Relaxed structures: Ir(111) on Y2Si2O7(110) (thortveitite structure)

The metal film is strained to fit the substrate, and the learned potential PET-MAD placed it. DFT then relaxed the substrate's upper half and the film's two nearest planes, with the rest of the film rigid.

The substrate's slab alone (42 O, 12 Si and 12 Y atoms), relaxed in r2SCAN+rVV10:
66
Lattice="4.7169 0 0 -2.098 16.8139 0 0 0 29.5933" pbc="T T F"
O 0.268 0.73 5.5
O -0.432 6.335 5.5
O -1.131 11.94 5.5
O 1.794 3.027 5.726
O 1.095 8.632 5.726
O 0.396 14.237 5.726
Y 2.767 4.925 6.073
Y 2.067 10.529 6.073
Y 1.368 16.134 6.073
Si 1.117 1.747 6.428
Si 0.417 7.352 6.428
Si -0.282 12.956 6.428
O 2.238 0.748 7.148
O 1.538 6.352 7.148
O 0.839 11.957 7.148
O 0.198 2.3 7.691
O -0.501 7.905 7.691
O -1.201 13.51 7.691
O 3.421 4.511 8.093
O 2.721 10.116 8.093
O 2.022 15.721 8.093
Si 4.29 3.315 8.805
Si 3.591 8.92 8.805
Si 2.891 14.525 8.805
Y 2.631 0.303 9.303
Y 1.932 5.907 9.303
Y 1.233 11.512 9.303
O 3.341 2.366 9.723
O 0.745 4.018 9.692
O 2.642 7.971 9.723
O 0.046 9.622 9.692
O 1.942 13.575 9.723
O -0.653 15.227 9.692
O 0.49 6.636 10.85
O 1.196 1.029 10.86
O -0.206 12.238 10.855
O 3.045 5.047 11.073
O 2.35 10.647 11.075
O 1.651 16.249 11.065
Y 1.904 3.099 11.37
Y 1.201 8.702 11.367
Y 0.503 14.307 11.367
Si 0.267 0.131 11.857
Si -0.433 5.744 11.856
Si -1.128 11.343 11.86
O 0.443 4.562 12.578
O -0.25 10.162 12.582
O -0.956 15.76 12.579
O 4.44 1.229 12.94
O 3.753 6.85 12.938
O 3.054 12.445 12.946
O 2.383 2.741 13.524
O 1.647 8.287 13.517
O 0.967 13.919 13.515
Si 3.516 1.736 14.226
Si 2.819 7.338 14.221
Si 2.118 12.947 14.223
Y 1.142 4.166 14.578
Y 0.461 9.759 14.58
Y -0.249 15.364 14.578
O 2.843 0.437 14.897
O 2.21 6.017 14.91
O 1.471 11.638 14.903
O -0.334 2.721 15.169
O 3.634 8.377 15.157
O 2.943 13.966 15.166

The substrate's slab alone (42 O, 12 Si and 12 Y atoms), relaxed in r2SCAN+rVV10:
66
Lattice="4.7169 0 0 -2.098 16.8139 0 0 0 29.5933" pbc="T T F"
O 0.268 0.73 5.5
O -0.432 6.335 5.5
O -1.131 11.94 5.5
O 1.794 3.027 5.726
O 1.095 8.632 5.726
O 0.396 14.237 5.726
Y 2.767 4.925 6.073
Y 2.067 10.529 6.073
Y 1.368 16.134 6.073
Si 1.117 1.747 6.428
Si 0.417 7.352 6.428
Si -0.282 12.956 6.428
O 2.238 0.748 7.148
O 1.538 6.352 7.148
O 0.839 11.957 7.148
O 0.198 2.3 7.691
O -0.501 7.905 7.691
O -1.201 13.51 7.691
O 3.421 4.511 8.093
O 2.721 10.116 8.093
O 2.022 15.721 8.093
Si 4.29 3.315 8.805
Si 3.591 8.92 8.805
Si 2.891 14.525 8.805
Y 2.631 0.303 9.303
Y 1.932 5.907 9.303
Y 1.233 11.512 9.303
O 3.341 2.366 9.723
O 0.745 4.018 9.692
O 2.642 7.971 9.723
O 0.046 9.622 9.692
O 1.942 13.575 9.723
O -0.653 15.227 9.692
O 1.195 1.028 10.86
O 0.496 6.633 10.86
O -0.203 12.238 10.86
O 3.05 5.043 11.071
O 2.351 10.648 11.071
O 1.652 16.252 11.071
Y 1.903 3.099 11.366
Y 1.204 8.704 11.366
Y 0.504 14.308 11.366
Si 0.271 0.13 11.861
Si -0.428 5.734 11.861
Si -1.127 11.339 11.861
O 0.448 4.55 12.581
O -0.252 10.154 12.581
O -0.951 15.759 12.581
O 4.449 1.223 12.953
O 3.75 6.828 12.953
O 3.051 12.433 12.953
O 2.36 2.7 13.512
O 1.661 8.304 13.512
O 0.962 13.909 13.512
Si 3.509 1.728 14.223
Si 2.81 7.333 14.223
Si 2.111 12.938 14.223
Y 1.15 4.149 14.583
Y 0.451 9.753 14.583
Y -0.248 15.358 14.583
O 2.862 0.423 14.91
O 2.163 6.028 14.91
O 1.463 11.633 14.91
O 4.336 2.751 15.164
O 3.637 8.355 15.164
O 2.937 13.96 15.164

The strained film alone (52 Ir atoms), relaxed in r2SCAN+rVV10:
52
Lattice="4.7169 0 0 -2.098 16.8139 0 0 0 29.5933" pbc="T T F"
Ir 0.416 0.61 17.273
Ir 2.794 1.903 17.273
Ir 0.456 3.196 17.273
Ir 2.834 4.49 17.273
Ir 0.496 5.783 17.273
Ir 2.874 7.076 17.273
Ir 0.536 8.37 17.273
Ir 2.914 9.663 17.273
Ir 0.576 10.957 17.273
Ir 2.954 12.25 17.273
Ir 0.616 13.543 17.273
Ir -1.722 14.837 17.273
Ir 0.656 16.13 17.273
Ir 1.96 0.618 19.477
Ir 4.339 1.912 19.477
Ir 2.001 3.205 19.477
Ir -0.338 4.498 19.477
Ir 2.041 5.792 19.477
Ir -0.298 7.085 19.477
Ir 2.081 8.378 19.477
Ir -0.258 9.672 19.477
Ir 2.121 10.965 19.477
Ir -0.218 12.259 19.477
Ir 2.161 13.552 19.477
Ir -0.178 14.845 19.477
Ir 2.201 16.139 19.477
Ir 3.509 0.625 21.679
Ir 1.171 1.919 21.679
Ir 3.549 3.212 21.679
Ir 1.211 4.505 21.679
Ir 3.589 5.799 21.679
Ir 1.251 7.092 21.679
Ir 3.629 8.386 21.679
Ir 1.291 9.679 21.679
Ir -1.048 10.972 21.679
Ir 1.331 12.266 21.679
Ir -1.007 13.559 21.679
Ir 1.371 14.852 21.679
Ir -0.967 16.146 21.679
Ir 0.364 0.625 23.892
Ir 2.743 1.919 23.892
Ir 0.404 3.212 23.892
Ir 2.783 4.505 23.892
Ir 0.445 5.799 23.892
Ir 2.823 7.092 23.892
Ir 0.485 8.386 23.892
Ir 2.863 9.679 23.892
Ir 0.525 10.972 23.892
Ir 2.903 12.266 23.892
Ir 0.565 13.559 23.892
Ir -1.774 14.852 23.892
Ir 0.605 16.146 23.892
